Relaxed structures from a DFT study of WOCl4 adsorbed on β-Si3N4(0001) with 6.0 NH2 and 6.0 NH per nm²

They can include metastable forms and reference structures, such as a clean host or a free molecule. Learned potentials proposed many of the starting structures, and made any amorphous part.

A slab (Cl4H45N69OSi45W), relaxed in r2SCAN+rVV10 with the first 60 atoms held:
165
Lattice="13.1581 0 0 -6.5791 11.3953 0 0 0 30" pbc="T T F"
H 10.907 0.976 5
H 6.859 1.361 5
H 1.971 1.461 5
H 4.328 4.775 5
H 0.28 5.159 5
H 8.55 5.26 5
H -2.251 8.573 5
H 6.859 8.957 5
H 1.971 9.058 5
H 4.546 1.866 5.36
H -0.657 2.727 5.36
H 9.268 3.005 5.359
H -2.033 5.664 5.36
H 5.922 6.525 5.36
H 2.689 6.803 5.359
H 4.546 9.463 5.36
H -0.657 10.323 5.36
H -3.89 10.602 5.359
N 8.772 0 6.197
Si 10.487 0.212 6.197
Si 7.731 1.379 6.197
Si 1.52 2.207 6.197
N -0.203 2.392 6.197
N 4.609 2.426 6.197
N 8.752 2.779 6.197
N 2.193 3.798 6.197
Si 3.908 4.011 6.197
Si 1.152 5.177 6.197
Si 8.099 6.006 6.197
N -1.97 6.225 6.197
N 6.376 6.191 6.197
N 2.173 6.577 6.197
N -4.386 7.597 6.197
Si -2.672 7.809 6.197
Si 7.731 8.975 6.197
Si 1.52 9.804 6.197
N -0.203 9.989 6.197
N 4.609 10.023 6.197
N -4.406 10.375 6.197
N 4.386 0 7.649
N 10.985 1.02 7.649
N 1.97 1.372 7.649
N 6.782 1.406 7.649
Si 5.059 1.591 7.649
Si -1.152 2.42 7.649
Si 9.251 3.586 7.649
N -2.193 3.799 7.649
N 4.406 4.818 7.649
N 0.203 5.205 7.649
N 8.549 5.171 7.649
Si -1.52 5.389 7.649
Si 5.427 6.218 7.649
Si 2.672 7.384 7.649
N 4.386 7.597 7.649
N -2.173 8.617 7.649
N 1.97 8.969 7.649
N 6.782 9.003 7.649
Si 5.059 9.188 7.649
Si -1.152 10.017 7.649
Si -3.908 11.183 7.649
N 8.773 0.002 9.126
Si 10.493 0.201 9.101
Si 7.737 1.39 9.104
Si 1.507 2.209 9.098
N -0.217 2.385 9.103
N 4.608 2.413 9.101
N 8.76 2.792 9.096
N 2.192 3.797 9.127
Si 3.911 4.005 9.101
Si 1.16 5.19 9.102
Si 8.085 6.006 9.102
N -1.963 6.207 9.094
N 6.359 6.191 9.094
N 2.182 6.591 9.094
N 8.77 7.597 9.125
Si -2.667 7.793 9.1
Si 7.735 8.985 9.103
Si 1.508 9.806 9.101
N -0.217 9.99 9.093
N 4.617 10.012 9.095
N -4.402 10.39 9.094
N 4.39 4.822 10.547
N -2.175 8.597 10.549
Si -1.165 9.996 10.55
Si -3.905 11.191 10.549
N 10.989 1.002 10.556
N 1.963 1.378 10.562
N 6.793 1.41 10.559
Si 5.074 1.586 10.557
Si -1.159 2.398 10.57
Si 9.248 3.604 10.557
N 0.22 5.21 10.553
N 8.539 5.177 10.553
Si -1.499 5.379 10.555
Si 5.415 6.214 10.556
Si 2.668 7.403 10.557
N 1.952 8.975 10.552
N 6.794 9.027 10.558
Si 5.073 9.194 10.563
N -2.191 11.39 10.646
N -2.186 3.789 10.659
N 4.387 7.606 10.652
N 4.567 2.47 11.936
N 8.734 2.739 11.938
N -2.009 6.249 11.926
N 6.43 6.221 11.931
N 2.164 6.536 11.938
N -0.159 10.003 11.929
N 4.565 10.065 11.946
N -4.39 10.318 11.947
Si 10.46 0.235 12.019
Si 7.731 1.365 12.018
Si 1.545 2.249 11.996
N -0.148 2.392 11.974
Si 3.907 4.05 12.025
Si 1.134 5.179 12.03
Si 8.125 6.01 12.02
Si -2.674 7.813 12.018
Si 7.719 8.952 12.024
Si 1.534 9.797 12.02
N 2.199 3.812 12.174
N -4.38 7.602 12.166
N 2.178 11.387 12.159
H 9.493 2.681 12.62
H -0.483 3.095 12.638
H -2.395 5.622 12.631
H 2.908 6.505 12.635
H 6.092 6.891 12.623
H 4.164 9.429 12.635
H -3.597 10.193 12.582
H -0.582 10.546 12.673
H 4.967 2.066 12.779
H 1.8 0.305 13.221
H 3.116 1.214 13.286
N 10.825 1.192 13.399
N 2.102 1.273 13.427
N 4.342 4.956 13.414
N 0.134 5.092 13.415
N 8.695 5.198 13.428
N -2.225 8.698 13.413
N 6.727 8.888 13.43
N 2.088 8.986 13.434
N 6.759 1.388 13.459
H 11.788 1.41 13.599
H 8.42 4.243 13.594
H 5.313 5.192 13.553
H -0.526 5.83 13.6
H 1.78 8.042 13.614
H -1.256 8.84 13.646
H 6.066 9.643 13.551
H 6.577 2.289 13.88
H 7.026 0.742 14.188
H 10.346 0.918 14.246
H -2.806 8.643 14.235
H 0.54 4.702 14.254
H 3.903 4.657 14.274
H 8.696 5.745 14.277
H 7.254 8.757 14.285
H 2.129 9.536 14.279
O 1.236 3.107 15.332
Cl -0.055 0.418 15.482
Cl 4.113 2.358 15.502
W 1.926 1.58 15.622
Cl -3.611 10.747 15.608
Cl 1.927 1.608 17.897

A slab (Cl4H45N69OSi45W), relaxed in r2SCAN+rVV10 with the first 60 atoms held:
165
Lattice="13.1581 0 0 -6.5791 11.3953 0 0 0 30" pbc="T T F"
H 10.907 0.976 5
H 6.859 1.361 5
H 1.971 1.461 5
H 4.328 4.775 5
H 0.28 5.159 5
H 8.55 5.26 5
H -2.251 8.573 5
H 6.859 8.957 5
H 1.971 9.058 5
H 4.546 1.866 5.36
H -0.657 2.727 5.36
H 9.268 3.005 5.359
H -2.033 5.664 5.36
H 5.922 6.525 5.36
H 2.689 6.803 5.359
H 4.546 9.463 5.36
H -0.657 10.323 5.36
H -3.89 10.602 5.359
N 8.772 0 6.197
Si 10.487 0.212 6.197
Si 7.731 1.379 6.197
Si 1.52 2.207 6.197
N -0.203 2.392 6.197
N 4.609 2.426 6.197
N 8.752 2.779 6.197
N 2.193 3.798 6.197
Si 3.908 4.011 6.197
Si 1.152 5.177 6.197
Si 8.099 6.006 6.197
N -1.97 6.225 6.197
N 6.376 6.191 6.197
N 2.173 6.577 6.197
N -4.386 7.597 6.197
Si -2.672 7.809 6.197
Si 7.731 8.975 6.197
Si 1.52 9.804 6.197
N -0.203 9.989 6.197
N 4.609 10.023 6.197
N -4.406 10.375 6.197
N 4.386 0 7.649
N 10.985 1.02 7.649
N 1.97 1.372 7.649
N 6.782 1.406 7.649
Si 5.059 1.591 7.649
Si -1.152 2.42 7.649
Si 9.251 3.586 7.649
N -2.193 3.799 7.649
N 4.406 4.818 7.649
N 0.203 5.205 7.649
N 8.549 5.171 7.649
Si -1.52 5.389 7.649
Si 5.427 6.218 7.649
Si 2.672 7.384 7.649
N 4.386 7.597 7.649
N -2.173 8.617 7.649
N 1.97 8.969 7.649
N 6.782 9.003 7.649
Si 5.059 9.188 7.649
Si -1.152 10.017 7.649
Si -3.908 11.183 7.649
N 8.77 0 9.124
Si 10.491 0.206 9.102
Si 7.738 1.392 9.102
Si 1.506 2.208 9.102
N -0.218 2.391 9.094
N 4.618 2.411 9.097
N 8.761 2.792 9.094
N 2.192 3.799 9.124
Si 3.912 3.996 9.101
Si 1.157 5.187 9.102
Si 8.086 6.007 9.101
N -1.963 6.212 9.093
N 6.36 6.191 9.095
N 2.176 6.593 9.095
N -4.385 7.598 9.125
Si -2.664 7.797 9.1
Si 7.739 8.987 9.102
Si 1.508 9.807 9.097
N -0.218 9.984 9.102
N 4.608 10.008 9.102
N -4.397 10.39 9.096
N 10.977 1.014 10.55
N 1.962 1.381 10.554
N 6.8 1.42 10.558
Si 5.081 1.591 10.563
Si -1.162 2.41 10.556
Si 9.248 3.603 10.556
N -2.192 3.8 10.645
N 4.402 4.8 10.553
N 0.214 5.222 10.553
N 8.527 5.172 10.552
Si -1.505 5.386 10.555
Si 5.413 6.197 10.552
Si 2.668 7.392 10.555
N 4.385 7.59 10.649
N -2.168 8.598 10.555
N 1.962 8.977 10.562
N 6.795 9.006 10.557
Si 5.076 9.178 10.556
Si -1.161 9.999 10.568
Si -3.905 11.204 10.555
N -2.183 11.394 10.659
N -0.153 2.415 11.933
N 4.579 2.462 11.944
N 8.751 2.741 11.943
N 6.416 6.2 11.935
N -2.021 6.252 11.933
N 2.168 6.53 11.949
N 4.568 10.054 11.937
N -4.408 10.331 11.932
Si 10.496 0.241 12.028
Si 7.723 1.381 12.027
Si 1.543 2.212 12.02
Si 3.898 4.027 12.025
Si 1.132 5.158 12.023
Si 8.11 5.994 12.019
Si -2.697 7.817 12.011
Si 7.741 8.961 12.01
Si 1.541 9.857 11.987
N -0.151 9.997 11.968
N 8.786 0.018 12.147
N 2.193 3.805 12.168
N 8.759 7.583 12.153
H 4.176 1.832 12.637
H 9.497 2.708 12.635
H -0.492 3.085 12.625
H -2.419 5.617 12.624
H 2.945 6.424 12.606
H -3.654 10.278 12.619
H -0.487 10.686 12.645
H 6.013 6.78 12.663
H 4.917 9.628 12.789
H 3.049 8.743 13.282
N 10.932 1.11 13.436
N 6.744 1.267 13.434
N 2.117 1.395 13.426
N 4.315 4.944 13.425
N 0.125 5.077 13.419
N 8.669 5.186 13.434
H 1.64 7.995 13.391
N -2.304 8.74 13.403
H -0.531 5.836 13.542
N 2.059 8.928 13.465
N 6.787 8.975 13.455
H 1.837 0.44 13.583
H 11.897 1.355 13.595
H 6.073 1.995 13.624
H 8.363 4.243 13.616
H -1.334 8.953 13.571
H 5.287 5.077 13.656
H 6.532 9.87 13.849
H 7.118 8.376 14.198
H 10.442 0.85 14.281
H 7.232 0.97 14.269
H 2.095 1.937 14.278
H 3.758 4.781 14.252
H 0.648 4.949 14.277
H 8.709 5.738 14.278
H -2.755 8.448 14.258
O 2.333 11.097 15.221
Cl 4.379 8.985 15.483
W 2.112 9.463 15.644
Cl -0.179 9.602 15.56
Cl 1.82 7.03 15.814
Cl 2.194 9.647 17.908

A slab (Cl4H45N69OSi45W), relaxed in r2SCAN+rVV10 with the first 60 atoms held:
165
Lattice="13.1581 0 0 -6.5791 11.3953 0 0 0 30" pbc="T T F"
H 10.907 0.976 5
H 6.859 1.361 5
H 1.971 1.461 5
H 4.328 4.775 5
H 0.28 5.159 5
H 8.55 5.26 5
H -2.251 8.573 5
H 6.859 8.957 5
H 1.971 9.058 5
H 4.546 1.866 5.36
H -0.657 2.727 5.36
H 9.268 3.005 5.359
H -2.033 5.664 5.36
H 5.922 6.525 5.36
H 2.689 6.803 5.359
H 4.546 9.463 5.36
H -0.657 10.323 5.36
H -3.89 10.602 5.359
N 8.772 0 6.197
Si 10.487 0.212 6.197
Si 7.731 1.379 6.197
Si 1.52 2.207 6.197
N -0.203 2.392 6.197
N 4.609 2.426 6.197
N 8.752 2.779 6.197
N 2.193 3.798 6.197
Si 3.908 4.011 6.197
Si 1.152 5.177 6.197
Si 8.099 6.006 6.197
N -1.97 6.225 6.197
N 6.376 6.191 6.197
N 2.173 6.577 6.197
N -4.386 7.597 6.197
Si -2.672 7.809 6.197
Si 7.731 8.975 6.197
Si 1.52 9.804 6.197
N -0.203 9.989 6.197
N 4.609 10.023 6.197
N -4.406 10.375 6.197
N 4.386 0 7.649
N 10.985 1.02 7.649
N 1.97 1.372 7.649
N 6.782 1.406 7.649
Si 5.059 1.591 7.649
Si -1.152 2.42 7.649
Si 9.251 3.586 7.649
N -2.193 3.799 7.649
N 4.406 4.818 7.649
N 0.203 5.205 7.649
N 8.549 5.171 7.649
Si -1.52 5.389 7.649
Si 5.427 6.218 7.649
Si 2.672 7.384 7.649
N 4.386 7.597 7.649
N -2.173 8.617 7.649
N 1.97 8.969 7.649
N 6.782 9.003 7.649
Si 5.059 9.188 7.649
Si -1.152 10.017 7.649
Si -3.908 11.183 7.649
N 8.772 0 9.125
Si 10.492 0.2 9.105
Si 7.738 1.39 9.105
Si 1.506 2.209 9.105
N -0.219 2.391 9.092
N 4.618 2.413 9.094
N 8.759 2.793 9.092
N 2.193 3.799 9.125
Si 3.913 3.999 9.106
Si 1.16 5.188 9.105
Si 8.085 6.008 9.105
N -1.961 6.212 9.093
N 6.36 6.189 9.094
N 2.181 6.591 9.094
N -4.386 7.597 9.125
Si -2.666 7.797 9.105
Si 7.738 8.987 9.106
Si 1.506 9.805 9.106
N -0.219 9.988 9.094
N 4.618 10.01 9.094
N -4.399 10.39 9.094
N 4.386 0 10.644
N 10.989 1.002 10.555
N 1.951 1.378 10.554
N 6.796 1.42 10.555
Si 5.077 1.587 10.561
Si -1.165 2.407 10.557
Si 9.246 3.604 10.557
N -2.193 3.799 10.64
N 4.41 4.801 10.557
N 0.217 5.218 10.556
N 8.531 5.176 10.555
Si -1.502 5.385 10.558
Si 5.415 6.205 10.56
Si 2.666 7.401 10.561
N 4.386 7.597 10.645
N -2.168 8.598 10.555
N 1.953 8.974 10.557
N 6.795 9.015 10.557
Si 5.076 9.184 10.56
Si -1.165 10.003 10.561
Si -3.913 11.201 10.561
N -0.158 2.419 11.933
N 4.565 2.454 11.937
N 8.753 2.727 11.933
N 6.422 6.217 11.937
N -2.016 6.251 11.934
N 2.172 6.523 11.938
N -0.156 10.015 11.936
N 4.564 10.052 11.937
N -4.409 10.323 11.936
Si 10.477 0.229 12.025
Si 7.724 1.365 12.024
Si 1.536 2.208 12.024
Si 3.898 4.025 12.026
Si 1.144 5.16 12.025
Si 8.117 6.006 12.025
Si -2.681 7.824 12.025
Si 7.723 8.96 12.026
Si 1.538 9.806 12.026
N 8.773 0.001 12.175
N 2.193 3.797 12.175
N -4.386 7.597 12.176
H 4.179 1.824 12.64
H 9.499 2.696 12.627
H -0.505 3.08 12.627
H -2.415 5.62 12.628
H 2.921 6.486 12.63
H 6.079 6.883 12.628
H 4.16 9.421 12.629
H -3.667 10.302 12.636
H -0.504 10.674 12.632
N 10.914 1.13 13.429
N 6.732 1.298 13.424
N 2.086 1.379 13.424
N 4.335 4.925 13.433
N 0.144 5.088 13.429
N 8.679 5.178 13.429
N -2.239 8.719 13.421
N 6.726 8.887 13.432
N 2.1 8.98 13.432
H 1.768 0.44 13.607
H 11.892 1.321 13.589
H 6.068 2.034 13.606
H 8.354 4.235 13.588
H 5.317 5.117 13.569
H -0.509 5.841 13.588
H 1.779 8.034 13.582
H -1.269 8.934 13.592
H 6.07 9.64 13.584
H 10.45 0.843 14.279
H 7.177 0.977 14.272
H 2.153 1.925 14.27
H 3.917 4.577 14.285
H 0.627 4.832 14.279
H 8.66 5.723 14.279
H -2.731 8.512 14.278
H 7.22 8.658 14.284
H 2.05 9.522 14.284
O 4.448 1.772 15.477
Cl -0.638 10.394 15.986
Cl -3.789 10.534 16.04
W 4.448 0.614 16.69
Cl 6.11 1.328 18.102
Cl 2.947 1.409 18.229

A slab (Cl4H45N69OSi45W), relaxed in r2SCAN+rVV10 with the first 60 atoms held:
165
Lattice="13.1581 0 0 -6.5791 11.3953 0 0 0 30" pbc="T T F"
H 10.907 0.976 5
H 6.859 1.361 5
H 1.971 1.461 5
H 4.328 4.775 5
H 0.28 5.159 5
H 8.55 5.26 5
H -2.251 8.573 5
H 6.859 8.957 5
H 1.971 9.058 5
H 4.546 1.866 5.36
H -0.657 2.727 5.36
H 9.268 3.005 5.359
H -2.033 5.664 5.36
H 5.922 6.525 5.36
H 2.689 6.803 5.359
H 4.546 9.463 5.36
H -0.657 10.323 5.36
H -3.89 10.602 5.359
N 8.772 0 6.197
Si 10.487 0.212 6.197
Si 7.731 1.379 6.197
Si 1.52 2.207 6.197
N -0.203 2.392 6.197
N 4.609 2.426 6.197
N 8.752 2.779 6.197
N 2.193 3.798 6.197
Si 3.908 4.011 6.197
Si 1.152 5.177 6.197
Si 8.099 6.006 6.197
N -1.97 6.225 6.197
N 6.376 6.191 6.197
N 2.173 6.577 6.197
N -4.386 7.597 6.197
Si -2.672 7.809 6.197
Si 7.731 8.975 6.197
Si 1.52 9.804 6.197
N -0.203 9.989 6.197
N 4.609 10.023 6.197
N -4.406 10.375 6.197
N 4.386 0 7.649
N 10.985 1.02 7.649
N 1.97 1.372 7.649
N 6.782 1.406 7.649
Si 5.059 1.591 7.649
Si -1.152 2.42 7.649
Si 9.251 3.586 7.649
N -2.193 3.799 7.649
N 4.406 4.818 7.649
N 0.203 5.205 7.649
N 8.549 5.171 7.649
Si -1.52 5.389 7.649
Si 5.427 6.218 7.649
Si 2.672 7.384 7.649
N 4.386 7.597 7.649
N -2.173 8.617 7.649
N 1.97 8.969 7.649
N 6.782 9.003 7.649
Si 5.059 9.188 7.649
Si -1.152 10.017 7.649
Si -3.908 11.183 7.649
N 8.772 0 9.123
Si 10.492 0.2 9.106
Si 7.738 1.389 9.106
Si 1.507 2.209 9.107
N -0.219 2.391 9.092
N 4.618 2.413 9.094
N 8.76 2.793 9.092
N 2.193 3.799 9.123
Si 3.913 3.998 9.107
Si 1.16 5.188 9.106
Si 8.086 6.008 9.106
N -1.961 6.212 9.092
N 6.359 6.189 9.093
N 2.18 6.591 9.094
N -4.386 7.597 9.123
Si -2.666 7.797 9.107
Si 7.738 8.986 9.107
Si 1.506 9.805 9.107
N -0.219 9.987 9.094
N 4.618 10.01 9.094
N -4.399 10.39 9.094
N 4.386 -0.001 10.642
N 10.989 1.002 10.555
N 1.951 1.378 10.554
N 6.797 1.42 10.554
Si 5.078 1.586 10.562
Si -1.165 2.407 10.559
Si 9.246 3.604 10.559
N -2.192 3.799 10.64
N 4.409 4.801 10.556
N 0.218 5.217 10.555
N 8.531 5.176 10.555
Si -1.501 5.385 10.559
Si 5.415 6.205 10.561
Si 2.666 7.401 10.562
N 4.386 7.597 10.644
N -2.169 8.597 10.554
N 1.953 8.974 10.556
N 6.795 9.014 10.556
Si 5.077 9.184 10.561
Si -1.165 10.002 10.562
Si -3.913 11.201 10.562
N -0.157 2.416 11.933
N 4.566 2.455 11.936
N 8.751 2.727 11.932
N 6.423 6.215 11.937
N -2.014 6.253 11.933
N 2.172 6.522 11.937
N -0.155 10.014 11.935
N 4.565 10.052 11.937
N -4.411 10.323 11.935
Si 10.477 0.229 12.027
Si 7.723 1.365 12.027
Si 1.536 2.205 12.028
Si 3.899 4.024 12.028
Si 1.144 5.159 12.027
Si 8.118 6.006 12.026
Si -2.68 7.825 12.029
Si 7.723 8.959 12.027
Si 1.538 9.806 12.027
N 8.773 0.001 12.172
N 2.193 3.796 12.173
N -4.386 7.596 12.173
H 4.189 1.825 12.643
H 9.493 2.702 12.631
H -0.506 3.071 12.631
H -2.406 5.623 12.632
H 2.918 6.489 12.632
H 6.078 6.878 12.63
H 4.164 9.423 12.632
H -3.671 10.306 12.637
H -0.506 10.667 12.635
N 10.912 1.129 13.43
N 6.735 1.297 13.425
N 2.087 1.38 13.425
N 4.334 4.925 13.433
N 0.146 5.086 13.43
N 8.68 5.179 13.43
N -2.242 8.72 13.421
N 6.727 8.885 13.433
N 2.101 8.981 13.432
H 1.779 0.442 13.625
H 11.889 1.314 13.6
H 6.068 2.026 13.621
H 8.351 4.24 13.598
H 5.316 5.113 13.574
H -0.502 5.842 13.597
H 1.776 8.037 13.585
H -1.278 8.943 13.606
H 6.074 9.64 13.588
H 7.159 0.939 14.268
H 10.436 0.854 14.278
H 2.207 1.924 14.266
H 3.912 4.581 14.286
H 0.623 4.816 14.278
H 8.678 5.728 14.278
H -2.759 8.562 14.273
H 7.22 8.652 14.284
H 2.049 9.523 14.284
O 4.45 1.752 15.473
Cl -0.598 10.362 15.964
Cl -3.755 10.503 16.074
W 4.498 0.595 16.688
Cl 6.207 1.333 18.038
Cl 3.042 1.354 18.288
